Relaxed structures: Pnma Co2Si(100) on F-43m BeS(110)

4 cells of Co2Si(100) on 6 of BeS(110), with [001] along [1-10]; the film is strained by −0.3% and −1.5% in the plane and +0.8% along its normal. The learned potential PET-MAD placed the film on the substrate, for up to three pairs of terminations. DFT then relaxed up to 6 Å on each side of the interface, with the rest of the substrate held and the rest of the film rigid, and the same atoms of each slab alone.

The interface (66 Be, 80 Co, 66 S and 40 Si atoms), relaxed in r2SCAN+rVV10:
252
Lattice="6.8798 0 0 0 14.5942 0 0 0 43.2" pbc="T T F"
S 1.717 3.59 6.564
S 5.157 3.59 6.564
S 1.717 8.455 6.564
S 5.157 8.455 6.564
S 1.717 13.319 6.564
S 5.157 13.319 6.564
Be 3.438 4.526 7.056
Be 6.877 4.526 7.056
Be 3.438 9.39 7.056
Be 6.877 9.39 7.056
Be 3.438 14.255 7.056
Be 6.877 14.255 7.056
Be 1.722 2.434 8.314
Be 5.162 2.434 8.314
Be 1.722 7.299 8.314
Be 5.162 7.299 8.314
Be 1.722 12.164 8.314
Be 5.162 12.164 8.314
S 0.002 1.22 8.372
S 3.441 1.22 8.372
S 0.002 6.085 8.372
S 3.441 6.085 8.372
S 0.002 10.949 8.372
S 3.441 10.949 8.372
S 1.72 3.641 10.07
S 5.16 3.641 10.07
Be 0.001 4.861 10.101
Be 3.441 4.861 10.101
S 1.72 8.506 10.07
S 5.16 8.506 10.07
Be 0.001 9.726 10.101
Be 3.441 9.726 10.101
S 1.72 13.371 10.07
S 5.16 13.371 10.07
Be 0.001 14.591 10.101
Be 3.441 14.591 10.101
S 0 1.216 11.794
S 3.44 1.216 11.794
Be 1.72 2.432 11.794
Be 5.16 2.432 11.794
S 0 6.081 11.794
S 3.44 6.081 11.794
Be 1.72 7.297 11.794
Be 5.16 7.297 11.794
S 0 10.946 11.794
S 3.44 10.946 11.794
Be 1.72 12.162 11.794
Be 5.16 12.162 11.794
Be 0 0 13.514
Be 3.44 0 13.514
S 1.72 3.649 13.514
S 5.16 3.649 13.514
Be 0 4.865 13.514
Be 3.44 4.865 13.514
S 1.72 8.513 13.514
S 5.16 8.513 13.514
Be 0 9.729 13.514
Be 3.44 9.729 13.514
S 1.72 13.378 13.514
S 5.16 13.378 13.514
S 0 1.216 15.234
S 3.44 1.216 15.234
Be 1.72 2.432 15.234
Be 5.16 2.432 15.234
S 0 6.081 15.234
S 3.44 6.081 15.234
Be 1.72 7.297 15.234
Be 5.16 7.297 15.234
S 0 10.946 15.234
S 3.44 10.946 15.234
Be 1.72 12.162 15.234
Be 5.16 12.162 15.234
Be 0 0 16.953
Be 3.44 0 16.953
S 1.72 3.649 16.953
S 5.16 3.649 16.953
Be 0 4.865 16.953
Be 3.44 4.865 16.953
S 1.72 8.513 16.953
S 5.16 8.513 16.953
Be 0 9.729 16.953
Be 3.44 9.729 16.953
S 1.72 13.378 16.953
S 5.16 13.378 16.953
S 0 1.216 18.674
S 3.44 1.216 18.674
Be 1.72 2.432 18.674
Be 5.16 2.432 18.674
S 0 6.081 18.674
S 3.44 6.081 18.674
Be 1.72 7.297 18.674
Be 5.16 7.297 18.674
S 0 10.946 18.674
S 3.44 10.946 18.674
Be 1.72 12.162 18.674
Be 5.16 12.162 18.674
S 1.725 3.662 20.346
Be 3.46 14.569 20.344
S 5.169 3.646 20.416
Be 3.456 4.88 20.412
Be 6.878 4.885 20.427
S 1.725 8.518 20.382
S 5.165 8.519 20.412
Be 3.447 9.741 20.394
Be 6.879 9.739 20.407
S 1.717 13.394 20.352
S 5.168 13.372 20.376
Be 6.868 14.573 20.357
Be 1.724 2.301 21.943
S 3.454 1.164 22.042
Be 1.708 12.171 22.015
S 0.014 1.156 22.078
Be 5.177 2.368 22.098
Be 1.734 7.301 22.101
Be 5.178 7.321 22.148
S 3.446 11.038 22.06
S 6.869 10.994 22.125
Be 5.18 12.206 22.127
S 3.478 6.107 22.165
S 6.878 6.115 22.193
S 1.72 3.611 23.459
Be 3.415 4.654 23.658
S 1.713 8.642 23.683
Be 3.421 14.497 23.67
Be 0.09 4.761 23.818
S 5.08 8.725 23.811
Be 3.328 9.957 23.838
Be 0.087 14.581 23.805
S 5.263 3.491 23.879
Be 0.004 9.805 23.872
S 1.755 13.246 23.882
S 5.234 13.465 23.854
Co 1.873 0.377 25.415
Co 1.859 11.516 25.413
Co 1.853 4.231 25.499
Co 1.967 7.697 25.607
Si 4.03 11.435 25.733
Si 4.08 0.566 25.8
Si 4.198 7.712 25.784
Si 4.03 4.21 25.895
Co 5.439 9.677 25.943
Si 0.804 2.308 26.139
Co 5.324 2.383 26.114
Si 0.652 5.973 26.083
Co 5.282 13.232 26.173
Si 0.852 9.593 26.251
Si 0.77 13.249 26.376
Co 5.332 5.948 26.541
Co 3.059 9.621 26.849
Co 2.971 2.306 26.882
Co 2.981 5.978 26.967
Co 3.014 13.259 26.965
Co 6.819 0.522 27.195
Co 6.814 4.136 27.245
Co 6.784 7.788 27.248
Co 6.831 11.41 27.247
Co 4.466 11.444 27.94
Si 2.154 0.487 28.031
Co 4.461 0.496 27.966
Si 2.132 4.144 28.013
Si 2.145 7.813 28.041
Co 4.434 7.794 28.013
Si 2.176 11.423 28.019
Co 4.438 4.118 28.05
Si 5.649 9.617 28.396
Si 5.658 2.311 28.452
Si 5.66 13.263 28.469
Co 0.977 5.977 28.649
Co 1.029 2.306 28.666
Si 5.586 5.963 28.72
Co 1.024 9.621 28.679
Co 1.027 13.255 28.691
Co 3.405 2.29 29.333
Co 3.42 9.639 29.315
Co 3.433 13.264 29.336
Co 3.361 5.966 29.36
Co 6.399 0.497 29.678
Co 6.418 4.105 29.698
Co 6.403 7.827 29.697
Co 6.391 11.434 29.685
Co 1.919 0.482 30.326
Co 1.92 4.138 30.314
Co 1.916 7.792 30.324
Co 1.919 11.439 30.317
Si 4.19 0.493 30.489
Si 4.185 4.133 30.49
Si 4.182 7.801 30.487
Si 4.187 11.439 30.488
Si 0.745 2.314 30.955
Si 0.745 5.962 30.955
Si 0.745 9.611 30.955
Si 0.745 13.259 30.955
Co 5.35 2.319 31.099
Co 5.35 5.968 31.099
Co 5.35 9.616 31.099
Co 5.35 13.265 31.099
Co 2.961 2.316 31.753
Co 2.961 5.964 31.753
Co 2.961 9.613 31.753
Co 2.961 13.261 31.753
Co 6.857 0.49 32.093
Co 6.857 4.139 32.093
Co 6.857 7.787 32.093
Co 6.857 11.436 32.093
Co 4.446 0.489 32.742
Co 4.446 4.138 32.742
Co 4.446 7.786 32.742
Co 4.446 11.435 32.742
Si 2.185 0.492 32.915
Si 2.185 4.14 32.915
Si 2.185 7.789 32.915
Si 2.185 11.437 32.915
Si 5.626 2.314 33.32
Si 5.626 5.963 33.32
Si 5.626 9.611 33.32
Si 5.626 13.26 33.32
Co 1.025 2.316 33.557
Co 1.025 5.965 33.557
Co 1.025 9.613 33.557
Co 1.025 13.262 33.557
Co 3.425 2.314 34.178
Co 3.425 5.962 34.178
Co 3.425 9.611 34.178
Co 3.425 13.259 34.178
Co 6.411 0.491 34.447
Co 6.411 4.14 34.447
Co 6.411 7.788 34.447
Co 6.411 11.437 34.447
Co 1.903 0.494 35.178
Co 1.903 4.142 35.178
Co 1.903 7.791 35.178
Co 1.903 11.439 35.178
Si 4.151 0.494 35.695
Co 5.416 2.317 35.663
Si 4.151 4.142 35.695
Co 5.416 5.965 35.663
Si 4.151 7.791 35.695
Co 5.416 9.614 35.663
Si 4.151 11.439 35.695
Co 5.416 13.262 35.663
Si 0.818 2.318 35.92
Si 0.818 5.967 35.92
Si 0.818 9.615 35.92
Si 0.818 13.264 35.92
Co 3.038 2.319 36.477
Co 3.038 5.967 36.477
Co 3.038 9.616 36.477
Co 3.038 13.264 36.477
Co 6.541 0.494 36.699
Co 6.541 4.143 36.699
Co 6.541 7.791 36.699
Co 6.541 11.44 36.699

The strained slab of Pnma Co2Si(100) alone (80 Co and 40 Si atoms), relaxed in r2SCAN+rVV10:
120
Lattice="6.8798 0 0 0 14.5942 0 0 0 25.6" pbc="T T F"
Co 1.955 0.507 7.278
Co 1.955 4.156 7.278
Co 1.956 7.804 7.278
Co 1.955 11.453 7.278
Si 4.169 0.507 7.399
Si 4.168 4.156 7.399
Si 4.169 7.804 7.399
Si 4.169 11.453 7.399
Si 0.793 2.331 7.829
Si 0.793 5.98 7.83
Si 0.794 9.629 7.829
Si 0.793 13.277 7.829
Co 5.368 2.332 8.04
Co 5.368 5.98 8.04
Co 5.368 9.629 8.04
Co 5.368 13.277 8.04
Co 3.062 2.332 8.538
Co 3.062 5.98 8.538
Co 3.062 9.629 8.538
Co 3.062 13.277 8.538
Co 6.797 0.507 8.863
Co 6.797 4.156 8.864
Co 6.797 7.804 8.863
Co 6.797 11.453 8.864
Si 2.153 0.507 9.628
Co 4.455 0.507 9.644
Si 2.153 4.156 9.628
Co 4.455 4.156 9.644
Si 2.152 7.804 9.628
Co 4.455 7.804 9.644
Si 2.153 11.453 9.628
Co 4.455 11.453 9.644
Si 5.629 2.332 10.248
Si 5.629 5.98 10.248
Si 5.629 9.629 10.248
Si 5.629 13.277 10.248
Co 1.022 2.331 10.288
Co 1.022 5.98 10.288
Co 1.022 9.629 10.288
Co 1.022 13.277 10.288
Co 3.399 2.332 10.961
Co 3.399 5.98 10.961
Co 3.399 9.629 10.961
Co 3.399 13.277 10.961
Co 6.432 0.508 11.33
Co 6.432 4.156 11.33
Co 6.432 7.805 11.33
Co 6.432 11.453 11.33
Co 1.935 0.505 11.938
Co 1.935 4.154 11.938
Co 1.935 7.803 11.938
Co 1.935 11.451 11.938
Si 4.197 0.509 12.124
Si 4.197 4.157 12.124
Si 4.197 7.806 12.124
Si 4.197 11.454 12.124
Si 0.763 2.329 12.586
Si 0.763 5.977 12.586
Si 0.763 9.626 12.586
Si 0.763 13.274 12.586
Co 5.368 2.334 12.73
Co 5.368 5.983 12.73
Co 5.368 9.631 12.73
Co 5.368 13.28 12.73
Co 2.979 2.331 13.385
Co 2.979 5.979 13.385
Co 2.979 9.628 13.385
Co 2.979 13.276 13.385
Co 6.875 0.505 13.725
Co 6.875 4.154 13.725
Co 6.875 7.803 13.725
Co 6.875 11.451 13.725
Co 4.464 0.504 14.374
Co 4.464 4.153 14.374
Co 4.464 7.802 14.374
Co 4.464 11.45 14.374
Si 2.203 0.507 14.547
Si 2.203 4.155 14.547
Si 2.203 7.804 14.547
Si 2.203 11.453 14.547
Si 5.644 2.329 14.952
Si 5.644 5.978 14.952
Si 5.644 9.627 14.952
Si 5.644 13.275 14.952
Co 1.043 2.331 15.188
Co 1.043 5.98 15.188
Co 1.043 9.628 15.188
Co 1.043 13.277 15.188
Co 3.443 2.329 15.809
Co 3.443 5.977 15.809
Co 3.443 9.626 15.809
Co 3.443 13.274 15.809
Co 6.429 0.506 16.079
Co 6.429 4.155 16.079
Co 6.429 7.803 16.079
Co 6.429 11.452 16.079
Co 1.921 0.509 16.809
Co 1.921 4.157 16.809
Co 1.921 7.806 16.809
Co 1.921 11.454 16.809
Si 4.168 0.509 17.326
Co 5.434 2.332 17.294
Si 4.168 4.157 17.326
Co 5.434 5.98 17.294
Si 4.168 7.806 17.326
Co 5.434 9.629 17.294
Si 4.168 11.454 17.326
Co 5.434 13.277 17.294
Si 0.836 2.333 17.552
Si 0.836 5.982 17.552
Si 0.836 9.63 17.552
Si 0.836 13.279 17.552
Co 3.056 2.334 18.109
Co 3.056 5.982 18.109
Co 3.056 9.631 18.109
Co 3.056 13.279 18.109
Co 6.559 0.509 18.33
Co 6.559 4.158 18.33
Co 6.559 7.806 18.33
Co 6.559 11.455 18.33
